Relaxed crystal structures

MnCrS2 (Pmma), relaxed in r2SCAN:
{"group": "Pmma", "cell": {"a": 5.982, "b": 3.658, "c": 6.141}, "sites": [["Mn", "2a", 0, 0, 0], ["Cr", "2d", 0, 0.5, 0.5], ["S", "2e", 0.25, 0, 0.3333], ["S", "2f", 0.25, 0.5, 0.8245]]}

CrHfS3 (Pna21), relaxed in r2SCAN:
{"group": "Pna2_1", "cell": {"a": 6.522, "b": 6.27, "c": 9.478}, "sites": [["Cr", "4a", 0.0728, 0.0014, 0.106], ["Hf", "4a", 0.9744, 0.4872, 0.9078], ["S", "4a", 0.4224, 0.1457, 0.1657], ["S", "4a", 0.1193, 0.1388, 0.8456], ["S", "4a", 0.2741, 0.6947, 0.0092]]}

CrThS3 (Pnma), relaxed in PBEsol:
{"group": "Pnma", "cell": {"a": 7.213, "b": 8.874, "c": 5.928}, "sites": [["Th", "4c", 0.1123, 0.25, 0.9399], ["Cr", "4b", 0, 0, 0.5], ["S", "4c", 0.4737, 0.25, 0.116], ["S", "8d", 0.3215, 0.0497, 0.6639]]}
